Relaxed structures from a DFT study of N on O's site in HfO2 (P21/c)

They can include metastable forms and reference structures, such as a clean host or a free molecule. Learned potentials proposed many of the starting structures, and made any amorphous part.

A periodic cell (Hf48NO95, charge -1), relaxed in HSE06:
144
Lattice="-4.2489 10.3633 -5.2169 4.2489 10.3633 5.2169 11.0918 -5.1816 -5.2374" pbc="T T T"
Hf 7.715 5.363 -8.973
O 6.162 6.51 -7.96
O 6.644 3.852 -7.7
O 6.651 9.022 -7.734
O 8.485 0.874 -7.043
O 8.481 6.046 -7.028
O 3.362 6.054 -7.033
O 8.477 11.228 -7.049
Hf 5.084 4.965 -6.756
Hf 5.084 10.145 -6.757
Hf 7.301 2.373 -6.322
Hf 7.311 7.544 -6.33
Hf 2.189 7.555 -6.312
O 9.013 -1.705 -6.03
O 3.903 3.467 -6.024
O 9.022 3.458 -6.036
O -1.181 8.626 -6.037
O 3.909 8.641 -6.033
O 9.024 8.64 -6.037
O 10.833 -3.864 -5.365
O 10.848 1.263 -5.353
O 5.735 1.259 -5.344
O 0.633 6.434 -5.336
O 5.739 6.439 -5.345
O 10.854 6.433 -5.347
O 0.623 11.616 -5.337
O 5.717 11.618 -5.344
O 10.844 11.58 -5.341
O 6.213 3.925 -5.107
O 1.113 9.106 -5.11
O 6.221 9.109 -5.124
O 8.044 12.067 -4.452
O 8.045 1.72 -4.428
O 2.939 6.901 -4.423
O 8.044 6.903 -4.426
O -2.176 12.072 -4.432
O 2.928 12.085 -4.42
Hf 9.772 -2.378 -4.151
Hf 9.765 2.807 -4.15
Hf 9.8 13.202 -4.176
Hf 4.65 2.808 -4.14
Hf -0.466 7.987 -4.139
Hf 4.658 7.99 -4.148
Hf 9.768 7.982 -4.149
Hf -0.47 13.165 -4.137
Hf 4.648 13.17 -4.141
Hf 6.873 0.216 -3.706
Hf 11.987 0.218 -3.717
Hf 1.76 5.397 -3.7
Hf 6.871 5.398 -3.707
Hf 11.999 5.39 -3.697
Hf 1.756 10.576 -3.699
Hf 6.881 10.587 -3.717
Hf 11.986 10.58 -3.718
Hf 6.874 15.757 -3.704
O 8.588 -0.868 -3.424
O 3.477 4.311 -3.415
O 8.582 4.309 -3.426
O -1.622 9.494 -3.412
O 3.479 9.494 -3.425
O 8.593 9.489 -3.426
O 3.472 14.675 -3.423
O 8.577 14.67 -3.414
O 5.307 1.337 -2.731
O 10.415 1.328 -2.743
O 0.196 6.516 -2.725
O 5.305 6.516 -2.732
O 10.414 6.512 -2.738
O 0.194 11.698 -2.723
O 5.308 11.698 -2.734
O 10.431 11.7 -2.736
O 5.303 16.881 -2.732
O 5.789 -1.335 -2.506
O 5.783 3.849 -2.499
O 10.884 3.843 -2.516
O 0.674 3.85 -2.499
O 0.681 9.029 -2.498
O 5.787 9.024 -2.515
O 10.9 9.024 -2.513
O 0.668 14.208 -2.495
O 5.778 14.211 -2.505
O 2.509 0.872 -1.822
O 7.611 0.869 -1.814
O 2.504 6.056 -1.812
O 7.614 6.05 -1.818
O 12.726 6.055 -1.817
O 2.505 11.232 -1.814
O 7.617 11.237 -1.822
O 2.492 16.405 -1.809
Hf 4.218 -0.22 -1.533
Hf -0.895 4.966 -1.523
Hf 4.221 4.967 -1.524
Hf 9.332 4.964 -1.537
Hf -0.904 10.149 -1.526
Hf 4.224 10.147 -1.539
Hf 9.338 10.151 -1.544
Hf -0.891 15.327 -1.521
Hf 4.199 15.338 -1.531
Hf 1.327 2.372 -1.092
Hf 6.436 2.376 -1.091
Hf 11.551 2.368 -1.098
Hf 11.561 7.55 -1.102
Hf 1.325 7.56 -1.089
Hf 6.441 7.559 -1.098
Hf 1.324 12.733 -1.084
Hf 6.439 12.743 -1.097
Hf 1.284 17.977 -1.055
O 3.045 3.465 -0.808
O 8.151 3.462 -0.815
O 13.21 3.482 -0.83
O 3.044 8.647 -0.812
O 8.16 8.643 -0.82
O 3.045 13.817 -0.806
O 4.875 6.44 -0.119
O 9.985 6.439 -0.128
O 4.876 11.618 -0.125
O 0.243 3.94 0.109
O 5.35 3.926 0.112
O 10.453 3.926 0.102
O 0.241 9.104 0.116
O 5.359 9.109 0.083
O 10.464 9.113 0.099
O 0.247 14.27 0.117
O 5.352 14.286 0.11
N 0.234 19.474 0.085
O 2.071 6.896 0.793
O 7.183 6.906 0.792
O 12.291 6.907 0.793
O 2.077 12.071 0.799
O 7.184 12.087 0.788
O 2.089 17.244 0.802
Hf 3.79 7.991 1.077
Hf 8.903 7.989 1.071
Hf 3.79 13.166 1.084
Hf 6.005 5.409 1.536
Hf 6.007 10.576 1.508
O 2.608 4.305 1.802
O 2.607 9.472 1.813
O 7.736 9.501 1.787
O 2.61 14.662 1.811
O 4.424 6.523 2.498
O 4.453 11.698 2.487
O 4.94 9.03 2.66
Hf 3.389 10.124 3.725

A periodic cell (Hf48NO95, charge +1), relaxed in HSE06:
144
Lattice="-4.2489 10.3633 -5.2169 4.2489 10.3633 5.2169 11.0918 -5.1816 -5.2374" pbc="T T T"
Hf 7.727 5.358 -8.968
O 6.176 6.497 -7.964
O 6.64 3.839 -7.728
O 6.636 9.026 -7.732
O 8.566 6.183 -7.214
O 8.474 0.908 -7.063
O 8.5 11.244 -7.073
O 3.368 6.045 -7.038
Hf 5.078 4.954 -6.755
Hf 5.085 10.149 -6.75
Hf 7.295 2.391 -6.309
Hf 2.204 7.54 -6.31
Hf 7.313 7.555 -6.339
O 9.013 -1.701 -6.022
O 3.901 3.445 -6.015
O 8.983 3.531 -5.995
O -1.17 8.589 -6.022
O 3.909 8.645 -6.035
O 8.997 8.681 -6.001
O 5.751 6.439 -5.36
O 10.865 6.435 -5.356
O 10.847 11.604 -5.358
O 10.821 -3.905 -5.349
O 5.732 1.266 -5.33
O 10.845 1.252 -5.348
O 0.638 6.425 -5.332
O 0.726 11.621 -5.332
O 5.746 11.624 -5.347
O 6.207 3.925 -5.115
O 1.111 9.103 -5.097
O 6.224 9.106 -5.121
N -1.928 11.749 -4.771
O 8.086 6.838 -4.493
O 8.054 1.713 -4.439
O 2.946 6.901 -4.433
O 2.974 12.092 -4.418
O 8.059 12.058 -4.446
Hf 4.666 7.982 -4.155
Hf -0.422 13.171 -4.188
Hf 9.734 -2.385 -4.131
Hf 4.639 2.796 -4.125
Hf 9.764 2.819 -4.145
Hf -0.477 7.965 -4.125
Hf 9.761 7.981 -4.15
Hf 4.671 13.173 -4.139
Hf 9.754 13.158 -4.149
Hf 6.868 0.228 -3.701
Hf 11.981 0.214 -3.703
Hf 1.762 5.408 -3.707
Hf 6.879 5.387 -3.716
Hf 11.996 5.397 -3.72
Hf 1.783 10.596 -3.695
Hf 6.875 10.571 -3.702
Hf 11.962 10.575 -3.723
Hf 6.863 15.761 -3.707
O 8.573 -0.873 -3.417
O 3.476 4.321 -3.431
O 8.582 4.292 -3.391
O -1.693 9.379 -3.352
O 8.565 9.446 -3.382
O 3.484 9.485 -3.429
O 3.489 14.683 -3.422
O 8.579 14.66 -3.422
O 5.278 1.326 -2.704
O 10.424 1.334 -2.737
O 0.185 6.525 -2.719
O 5.322 6.509 -2.748
O 10.437 6.512 -2.737
O 0.218 11.71 -2.735
O 5.318 11.693 -2.734
O 10.402 11.69 -2.736
O 5.303 16.886 -2.727
O 5.776 -1.335 -2.488
O 5.789 3.845 -2.512
O 0.63 3.902 -2.519
O 10.913 3.852 -2.515
O 0.672 9.045 -2.499
O 5.789 9.017 -2.511
O 10.892 9.03 -2.501
O 0.682 14.225 -2.499
O 5.791 14.207 -2.499
O 7.623 0.883 -1.826
O 2.507 6.073 -1.832
O 7.643 6.087 -1.834
O 12.762 6.079 -1.84
O 2.517 11.245 -1.82
O 7.614 11.24 -1.805
O 2.502 16.405 -1.819
Hf 4.222 4.981 -1.552
Hf 4.208 10.138 -1.562
Hf -0.938 4.999 -1.531
Hf 9.349 4.975 -1.533
Hf -0.892 10.151 -1.549
Hf 9.33 10.152 -1.524
Hf -0.893 15.309 -1.531
Hf 4.223 15.331 -1.533
Hf 4.286 -0.243 -1.427
Hf 6.476 2.39 -1.1
Hf 11.558 2.371 -1.108
Hf 1.231 2.502 -1.083
Hf 6.453 7.549 -1.106
Hf 1.317 7.561 -1.096
Hf 11.55 7.56 -1.099
Hf 1.326 12.739 -1.094
Hf 6.437 12.742 -1.087
Hf 1.336 17.905 -1.093
O 2.467 0.85 -0.94
O 3.029 3.496 -0.843
O 8.172 3.485 -0.801
O 13.272 3.471 -0.823
O 3.034 8.642 -0.807
O 3.047 13.831 -0.798
O 8.114 8.706 -0.736
O 4.886 6.442 -0.133
O 9.966 6.466 -0.114
O 4.863 11.603 -0.141
O 0.238 3.911 0.126
O 5.356 3.925 0.096
O 10.487 3.935 0.095
O 0.243 9.1 0.111
O 5.335 9.097 0.075
O 10.452 9.113 0.118
O 0.234 14.272 0.113
O 5.355 14.278 0.108
O 0.234 19.447 0.098
O 2.077 6.872 0.786
O 7.171 6.936 0.815
O 12.287 6.895 0.785
O 2.099 12.065 0.79
O 2.07 17.226 0.777
O 7.144 12.076 0.88
Hf 3.768 7.962 1.072
Hf 8.878 8.022 1.111
Hf 3.783 13.187 1.069
Hf 5.941 10.504 1.404
Hf 6.018 5.397 1.519
O 2.56 4.202 1.814
O 2.638 9.498 1.806
O 2.58 14.659 1.81
O 7.667 9.586 1.931
O 4.437 6.513 2.482
O 4.616 11.703 2.507
O 4.949 9.042 2.705
Hf 3.362 10.141 3.7

A periodic cell (Hf48NO95, charge +2, net moment 1 μB), relaxed in HSE06:
144
Lattice="-4.2489 10.3633 -5.2169 4.2489 10.3633 5.2169 11.0918 -5.1816 -5.2374" pbc="T T T"
Hf 7.591 5.213 -8.959
O 6.221 6.491 -7.91
O 6.647 3.848 -7.703
O 6.638 9.048 -7.742
O 8.77 6.449 -7.447
O 8.486 0.901 -7.05
O 8.478 11.251 -7.06
O 3.37 6.069 -7.04
Hf 5.059 10.166 -6.764
Hf 5.046 4.967 -6.725
Hf 7.295 2.372 -6.298
Hf 2.187 7.573 -6.318
Hf 7.234 7.648 -6.283
O 9.053 -1.726 -6.027
O 3.886 3.473 -5.998
O 8.968 3.595 -6.029
O -1.222 8.656 -6.008
O 3.909 8.653 -6.018
O 8.97 8.706 -6.003
O 10.848 1.255 -5.356
O 10.863 6.417 -5.372
O 11.009 -3.94 -5.332
O 5.738 1.254 -5.334
O 0.623 6.456 -5.341
O 5.727 6.451 -5.327
O 0.608 11.646 -5.31
O 5.725 11.605 -5.344
O 10.845 11.604 -5.347
O 6.199 3.924 -5.107
O 1.099 9.118 -5.109
O 6.228 9.082 -5.123
O 8.129 6.751 -4.618
O 8.066 1.712 -4.455
O 8.033 12.042 -4.455
O 2.935 6.889 -4.42
O 2.943 12.085 -4.433
Hf 9.76 2.822 -4.153
Hf -0.473 7.979 -4.152
Hf 9.765 7.976 -4.168
Hf 9.704 13.113 -4.159
Hf 9.775 -2.371 -4.141
Hf 4.639 2.795 -4.125
Hf 4.635 7.969 -4.124
Hf 4.662 13.175 -4.139
Hf -0.332 13.226 -4.049
Hf 6.865 0.216 -3.711
Hf 11.997 0.225 -3.717
Hf 1.76 5.402 -3.711
Hf 6.87 5.384 -3.708
Hf 11.988 5.397 -3.716
Hf 1.8 10.58 -3.711
Hf 6.861 10.564 -3.689
Hf 11.973 10.572 -3.716
Hf 6.879 15.76 -3.715
N -2.162 12.053 -3.512
O 8.584 -0.885 -3.43
O 3.437 4.258 -3.357
O 8.562 4.271 -3.39
O 8.552 9.419 -3.395
O -1.674 9.503 -3.403
O 3.486 9.483 -3.412
O 3.486 14.671 -3.411
O 8.603 14.662 -3.411
O 5.299 1.331 -2.718
O 10.413 1.346 -2.749
O 0.2 6.514 -2.733
O 5.29 6.485 -2.717
O 10.432 6.517 -2.749
O 0.28 11.697 -2.712
O 5.309 11.689 -2.728
O 10.41 11.696 -2.733
O 5.32 16.883 -2.737
O 5.787 -1.322 -2.502
O 5.774 3.846 -2.496
O 0.655 3.855 -2.526
O 10.896 3.858 -2.528
O 0.668 9.023 -2.499
O 5.788 9.012 -2.508
O 10.902 9.033 -2.512
O 0.701 14.224 -2.486
O 5.802 14.207 -2.509
O 7.655 6.117 -1.879
O 7.617 0.889 -1.837
O 2.489 6.009 -1.792
O 12.751 6.067 -1.839
O 2.529 11.223 -1.802
O 7.631 11.25 -1.836
O 2.527 16.431 -1.819
O 2.464 0.881 -1.718
Hf 4.21 -0.198 -1.511
Hf 4.204 4.94 -1.504
Hf -0.917 4.991 -1.531
Hf 9.334 4.973 -1.54
Hf -0.789 10.114 -1.536
Hf 4.23 10.143 -1.519
Hf 9.33 10.134 -1.534
Hf -0.908 15.343 -1.516
Hf 4.242 15.335 -1.538
Hf 1.266 2.449 -1.195
Hf 6.448 2.384 -1.097
Hf 11.526 2.373 -1.121
Hf 1.348 7.533 -1.085
Hf 6.442 7.557 -1.094
Hf 11.563 7.559 -1.105
Hf 1.358 12.731 -1.079
Hf 6.435 12.73 -1.089
Hf 1.331 17.902 -1.097
O 8.15 3.487 -0.799
O 13.239 3.462 -0.823
O 3.054 8.626 -0.813
O 8.142 8.673 -0.777
O 3.051 13.836 -0.81
O 3.001 3.376 -0.678
O 4.878 6.441 -0.117
O 10.01 6.446 -0.127
O 4.875 11.621 -0.116
O 0.276 3.898 0.111
O 10.472 3.921 0.094
O 5.381 3.953 0.104
O 0.249 9.094 0.093
O 5.359 9.111 0.117
O 10.48 9.102 0.1
O 0.226 14.266 0.113
O 5.357 14.299 0.101
O 0.183 19.409 0.088
O 2.073 6.901 0.795
O 7.207 6.896 0.777
O 12.352 6.866 0.769
O 2.072 12.081 0.795
O 7.178 12.066 0.81
O 2.061 17.262 0.795
Hf 3.797 7.979 1.078
Hf 8.906 8.004 1.083
Hf 3.776 13.177 1.056
Hf 6.041 5.425 1.52
Hf 6.003 10.568 1.532
O 2.642 4.335 1.81
O 2.612 9.485 1.806
O 7.715 9.496 1.836
O 2.601 14.678 1.807
O 4.455 6.518 2.497
O 4.43 11.711 2.479
O 4.917 9.031 2.723
Hf 3.339 10.127 3.67

A periodic cell (Hf48NO95, charge +3), relaxed in HSE06:
144
Lattice="-4.2489 10.3633 -5.2169 4.2489 10.3633 5.2169 11.0918 -5.1816 -5.2374" pbc="T T T"
Hf 7.629 5.434 -9.003
O 6.154 6.52 -7.947
O 6.685 3.867 -7.762
O 6.653 9.027 -7.739
O 8.523 5.944 -7.162
O 8.503 0.909 -7.09
O 3.375 6.014 -7.022
O 8.463 11.211 -7.042
Hf 5.089 4.942 -6.742
Hf 5.09 10.154 -6.746
Hf 7.321 2.404 -6.342
Hf 2.249 7.525 -6.33
Hf 7.32 7.529 -6.344
O 9.074 3.475 -6.128
O 9.045 8.594 -6.08
O 9.015 -1.703 -6.033
O 3.902 3.434 -6.007
O 3.92 8.636 -6.035
N -1.655 9.408 -5.865
O 10.861 11.618 -5.359
O 10.798 -3.922 -5.335
O 10.849 1.246 -5.349
O 5.753 1.266 -5.347
O 5.745 6.43 -5.346
O 0.604 6.457 -5.331
O 10.891 6.461 -5.305
O 0.664 11.617 -5.322
O 5.712 11.612 -5.33
O 1.055 9.049 -5.172
O 6.23 3.918 -5.137
O 6.238 9.083 -5.13
O 8.072 1.738 -4.467
O 8.092 6.849 -4.5
O -1.582 9.626 -4.452
O 2.917 6.9 -4.413
O 2.93 12.096 -4.398
O 8.028 12.064 -4.44
O -2.284 12.211 -4.337
Hf 9.78 2.812 -4.157
Hf 9.73 -2.366 -4.134
Hf 4.663 2.791 -4.147
Hf -0.344 7.838 -4.116
Hf 4.658 7.978 -4.141
Hf 9.759 8.007 -4.141
Hf -0.477 13.159 -4.13
Hf 4.657 13.175 -4.122
Hf 9.718 13.159 -4.147
Hf 6.914 0.234 -3.744
Hf 11.975 0.213 -3.701
Hf 1.811 5.351 -3.677
Hf 6.88 5.391 -3.721
Hf 12.008 5.419 -3.682
Hf 1.75 10.599 -3.695
Hf 6.856 10.569 -3.703
Hf 11.996 10.591 -3.722
Hf 6.872 15.748 -3.711
O 8.608 -0.838 -3.436
O 3.509 4.314 -3.422
O 8.6 4.304 -3.441
O 3.426 9.471 -3.423
O 8.571 9.475 -3.417
O 3.457 14.681 -3.39
O 8.588 14.665 -3.413
O 5.303 1.323 -2.73
O 10.409 1.348 -2.736
O 0.237 6.512 -2.706
O 5.301 6.495 -2.73
O 10.427 6.546 -2.727
O 0.153 11.696 -2.713
O 5.288 11.689 -2.715
O 10.425 11.713 -2.747
O 5.32 16.873 -2.725
O 5.863 -1.356 -2.535
O 5.807 3.834 -2.516
O 0.66 3.854 -2.482
O 10.905 3.864 -2.513
O 5.756 9.021 -2.517
O 0.462 9.051 -2.544
O 10.917 9.067 -2.525
O 0.683 14.215 -2.496
O 5.778 14.197 -2.491
O 7.639 6.083 -1.86
O 7.601 0.872 -1.819
O 2.492 5.999 -1.76
O 12.743 6.077 -1.814
O 2.459 11.221 -1.811
O 7.606 11.239 -1.81
O 2.546 16.561 -1.823
Hf 4.455 -0.193 -1.549
Hf -0.918 4.969 -1.526
Hf 4.24 4.952 -1.527
Hf 9.342 4.978 -1.546
Hf 4.202 10.152 -1.545
Hf 9.333 10.166 -1.539
Hf -0.911 15.316 -1.542
Hf 4.216 15.339 -1.546
Hf -0.832 10.247 -1.392
O 2.377 0.312 -1.332
Hf 6.477 2.411 -1.08
Hf 11.529 2.371 -1.105
Hf 1.322 7.547 -1.066
Hf 6.45 7.548 -1.109
Hf 11.539 7.579 -1.1
Hf 6.43 12.725 -1.073
Hf 1.357 12.784 -1.07
Hf 1.209 17.922 -1.111
Hf 1.269 2.443 -1.006
O 3.095 3.298 -0.904
O 13.242 3.446 -0.847
O 8.159 3.491 -0.791
O 3.022 8.637 -0.825
O 8.134 8.688 -0.777
O 3.06 13.846 -0.792
O 4.872 6.449 -0.12
O 9.984 6.443 -0.127
O 4.868 11.606 -0.101
O 0.245 3.91 0.092
O 5.332 3.941 0.104
O 10.468 3.922 0.106
O 0.264 9.127 0.127
O 5.343 9.108 0.094
O 10.466 9.116 0.086
O 0.236 14.299 0.114
O 5.37 14.294 0.119
O 0.13 19.475 0.099
O 2.112 17.373 0.74
O 2.033 6.93 0.809
O 7.197 6.884 0.761
O 12.277 6.917 0.804
O 2.101 12.108 0.821
O 7.18 12.029 0.908
Hf 3.761 7.972 1.061
Hf 8.91 7.971 1.061
Hf 3.822 13.168 1.098
Hf 6.003 5.415 1.515
Hf 5.994 10.471 1.496
O 2.643 4.357 1.749
O 2.63 9.524 1.791
O 2.637 14.715 1.778
O 7.717 9.423 1.938
O 4.419 6.505 2.493
O 4.613 11.691 2.547
O 4.886 8.992 2.682
Hf 3.322 10.135 3.689

A periodic cell (Hf48NO95, charge +5), relaxed in HSE06:
144
Lattice="-4.2489 10.3633 -5.2169 4.2489 10.3633 5.2169 11.0918 -5.1816 -5.2374" pbc="T T T"
Hf 7.356 5.358 -8.802
O 6.042 6.546 -7.905
O 6.603 3.862 -7.69
O 6.646 9.018 -7.738
O 8.493 6.034 -7.24
O 8.531 0.937 -7.109
O 8.485 11.212 -7.069
O 3.324 6.054 -7.02
Hf 4.983 4.959 -6.671
Hf 5.091 10.157 -6.748
Hf 7.314 2.379 -6.31
Hf 2.195 7.585 -6.346
Hf 7.277 7.556 -6.292
O 9.025 3.53 -6.122
O 9.018 -1.694 -6.041
O 3.849 3.471 -5.979
O 8.991 8.614 -6.01
O 3.867 8.684 -6.014
O 10.852 1.25 -5.356
O 10.964 -3.885 -5.288
O 5.759 1.259 -5.35
O 0.614 6.418 -5.329
O 5.713 6.432 -5.318
O 10.867 6.445 -5.322
O 5.73 11.615 -5.343
O 10.829 11.568 -5.345
O 0.726 11.702 -5.336
O 0.82 9.05 -5.235
O 6.196 3.912 -5.109
O 6.21 9.071 -5.124
N -1.335 10.493 -4.851
O -1.942 11.551 -4.563
O 8.089 1.722 -4.485
O 8.093 6.807 -4.513
O 8.035 12.04 -4.465
O 2.892 6.908 -4.436
O 2.969 12.085 -4.405
Hf 9.732 -2.327 -4.162
Hf 4.661 2.781 -4.159
Hf 9.783 2.814 -4.151
Hf -0.318 7.71 -4.084
Hf 4.634 7.973 -4.131
Hf 9.747 7.986 -4.127
O -1.618 9.585 -4.062
Hf 9.674 13.13 -4.138
Hf 4.688 13.183 -4.124
Hf -0.274 13.278 -4.118
Hf 6.919 0.218 -3.751
Hf 11.978 0.193 -3.713
Hf 1.845 5.332 -3.705
Hf 6.876 5.382 -3.694
Hf 12.01 5.401 -3.679
Hf 1.785 10.608 -3.698
Hf 6.848 10.56 -3.703
Hf 11.977 10.563 -3.703
Hf 6.867 15.772 -3.722
O 8.609 -0.842 -3.436
O 3.475 4.232 -3.363
O 8.586 4.28 -3.412
O 3.389 9.439 -3.4
O 8.544 9.429 -3.383
O 3.47 14.683 -3.387
O 8.606 14.694 -3.412
O 5.333 1.332 -2.75
O 10.43 1.34 -2.751
O 0.139 11.697 -2.751
O 0.272 6.442 -2.69
O 5.292 6.496 -2.72
O 10.443 6.539 -2.724
O 5.286 11.68 -2.721
O 10.439 11.716 -2.745
O 5.306 16.903 -2.723
O 5.83 -1.278 -2.541
O 0.666 3.836 -2.528
O 5.798 3.839 -2.49
O 10.912 3.862 -2.517
O 0.458 9.02 -2.543
O 5.737 9.03 -2.51
O 10.919 9.075 -2.528
O 0.706 14.235 -2.5
O 5.789 14.209 -2.51
O 7.641 0.907 -1.853
O 2.551 0.96 -1.878
O 7.655 6.118 -1.862
O 7.641 11.284 -1.88
O 2.532 6.036 -1.81
O 12.754 6.072 -1.807
O 2.449 11.224 -1.832
O 2.543 16.579 -1.816
Hf 4.344 -0.033 -1.628
Hf 4.233 15.322 -1.553
Hf -0.912 4.971 -1.52
Hf 4.246 4.976 -1.511
Hf 9.353 4.994 -1.543
Hf 4.201 10.146 -1.522
Hf 9.317 10.163 -1.539
Hf -0.952 15.258 -1.529
Hf -0.847 10.233 -1.4
Hf 1.302 2.457 -1.201
Hf 6.546 2.422 -1.103
Hf 11.541 2.369 -1.125
Hf 1.343 7.533 -1.059
Hf 6.448 7.571 -1.096
Hf 11.539 7.574 -1.099
Hf 6.416 12.702 -1.097
Hf 1.345 12.768 -1.065
Hf 1.105 17.826 -1.131
O 13.286 3.428 -0.831
O 8.186 3.517 -0.769
O 3.002 8.664 -0.785
O 3.031 13.857 -0.807
O 3.036 3.432 -0.71
O 8.093 8.763 -0.71
O 4.887 6.463 -0.106
O 9.987 6.458 -0.117
O 4.852 11.619 -0.113
O 0.275 3.897 0.09
O 10.502 3.929 0.098
O 5.403 3.986 0.122
O 0.254 9.119 0.12
O 5.328 9.108 0.12
O 10.471 9.108 0.082
O 0.221 14.272 0.111
O 5.361 14.277 0.097
O 0.21 19.453 0.143
O 7.229 6.884 0.745
O 7.234 11.958 0.749
O 2.106 17.432 0.701
O 2.084 6.857 0.782
O 12.311 6.905 0.778
O 2.077 12.092 0.795
Hf 3.771 7.985 1.069
Hf 8.907 8.003 1.088
Hf 3.783 13.169 1.058
Hf 6.063 5.467 1.525
Hf 6.002 10.552 1.525
O 2.561 4.15 1.836
O 2.628 9.495 1.833
O 2.635 14.729 1.774
O 7.613 9.299 2.087
O 4.393 6.479 2.498
O 4.455 11.685 2.496
O 4.92 9.004 2.772
Hf 3.334 10.148 3.703

A periodic cell (Hf48NO95, charge +6, net moment 1 μB), relaxed in HSE06:
144
Lattice="-4.2489 10.3633 -5.2169 4.2489 10.3633 5.2169 11.0918 -5.1816 -5.2374" pbc="T T T"
Hf 7.361 5.38 -8.807
O 6.022 6.543 -7.885
O 6.605 3.871 -7.704
O 6.638 9.021 -7.735
O 8.471 6.079 -7.219
O 8.497 0.944 -7.119
O 8.48 11.207 -7.063
O 3.314 5.985 -7.001
Hf 5.002 4.942 -6.67
Hf 5.082 10.157 -6.736
Hf 7.304 2.404 -6.329
Hf 2.241 7.511 -6.318
Hf 7.28 7.566 -6.289
O 9.033 3.532 -6.145
O 9.02 -1.695 -6.037
O 3.863 3.428 -5.99
O 3.901 8.631 -6.034
O 9.002 8.621 -6.026
O -1.586 9.919 -5.993
O 5.761 1.271 -5.369
O 0.697 11.632 -5.38
O 10.841 11.586 -5.366
O 10.882 -3.863 -5.259
O 10.841 1.254 -5.35
O 0.607 6.424 -5.316
O 5.718 6.425 -5.308
O 10.877 6.445 -5.344
O 5.714 11.618 -5.337
O 0.946 9.03 -5.201
O 6.202 3.914 -5.117
O 6.211 9.087 -5.12
N -1.441 10.429 -4.809
O -1.981 11.617 -4.618
O 8.094 1.746 -4.496
O 8.084 6.834 -4.488
O 8.022 12.056 -4.457
O 2.906 6.892 -4.407
O 2.93 12.108 -4.401
Hf 4.657 2.78 -4.159
Hf 9.798 2.833 -4.164
Hf 9.675 13.137 -4.153
Hf 9.687 -2.345 -4.131
Hf -0.325 7.75 -4.072
Hf 4.656 7.964 -4.133
Hf 9.753 7.992 -4.141
Hf -0.31 13.222 -4.128
Hf 4.671 13.173 -4.125
Hf 6.955 0.243 -3.805
O -1.636 9.61 -3.804
Hf 11.962 0.217 -3.685
Hf 1.828 5.336 -3.691
Hf 6.881 5.379 -3.703
Hf 12.02 5.402 -3.695
Hf 1.781 10.589 -3.704
Hf 6.849 10.561 -3.699
Hf 11.966 10.576 -3.734
Hf 6.86 15.748 -3.721
O 8.628 -0.803 -3.451
O 3.485 4.264 -3.392
O 8.597 4.29 -3.425
O 3.42 9.458 -3.431
O 8.558 9.453 -3.399
O 3.463 14.69 -3.396
O 8.604 14.694 -3.421
O 5.345 1.317 -2.783
O 0.157 11.696 -2.763
O 10.423 11.722 -2.762
O 10.414 1.356 -2.737
O 0.247 6.465 -2.691
O 5.286 6.476 -2.711
O 10.459 6.535 -2.731
O 5.278 11.678 -2.716
O 5.301 16.883 -2.723
O 5.923 -1.372 -2.572
O 5.792 3.825 -2.505
O 0.607 3.852 -2.509
O 10.93 3.868 -2.527
O 0.531 9.016 -2.532
O 5.749 9.01 -2.524
O 10.923 9.072 -2.542
O 0.699 14.219 -2.517
O 5.778 14.193 -2.504
O 7.586 0.854 -1.832
O 2.489 5.975 -1.766
O 7.648 6.09 -1.85
O 12.798 6.095 -1.822
O 2.453 11.215 -1.83
O 7.608 11.254 -1.831
O 2.542 16.575 -1.823
Hf 4.611 -0.18 -1.66
Hf 9.357 4.985 -1.554
Hf 4.187 10.136 -1.559
Hf 9.323 10.167 -1.552
Hf 4.225 15.336 -1.558
Hf -0.968 5.01 -1.528
Hf 4.244 4.968 -1.533
Hf -0.857 10.239 -1.456
Hf -0.936 15.267 -1.544
Hf 6.533 2.424 -1.104
Hf 11.533 2.372 -1.121
Hf 1.187 2.591 -1.075
Hf 1.33 7.542 -1.063
Hf 6.451 7.55 -1.116
Hf 11.545 7.577 -1.118
Hf 6.408 12.711 -1.088
Hf 1.348 12.764 -1.075
Hf 1.144 17.86 -1.124
O 13.283 3.432 -0.857
O 3.038 3.274 -0.824
O 8.186 3.496 -0.789
O 3.019 8.626 -0.813
O 3.047 13.852 -0.792
O 8.102 8.738 -0.732
O 4.884 6.445 -0.112
O 9.971 6.466 -0.127
O 4.842 11.597 -0.099
O 0.245 3.922 0.108
O 10.489 3.932 0.092
O 5.354 3.957 0.101
O 0.259 9.127 0.103
O 5.325 9.089 0.064
O 10.473 9.121 0.062
O 0.229 14.281 0.093
O 5.363 14.275 0.112
O 0.187 19.473 0.129
O 2.111 17.425 0.703
O 2.053 6.89 0.811
O 7.199 6.926 0.774
O 12.265 6.923 0.799
O 2.103 12.095 0.801
O 7.191 11.987 0.875
Hf 8.922 7.973 1.045
Hf 3.757 7.956 1.061
Hf 3.786 13.188 1.051
Hf 5.978 10.455 1.396
Hf 6.042 5.452 1.52
O 2.563 4.163 1.775
O 2.678 9.535 1.805
O 2.622 14.736 1.762
O 7.694 9.477 2.045
O 4.399 6.478 2.497
O 4.776 11.636 2.628
O 4.95 8.987 2.709
Hf 3.35 10.135 3.701
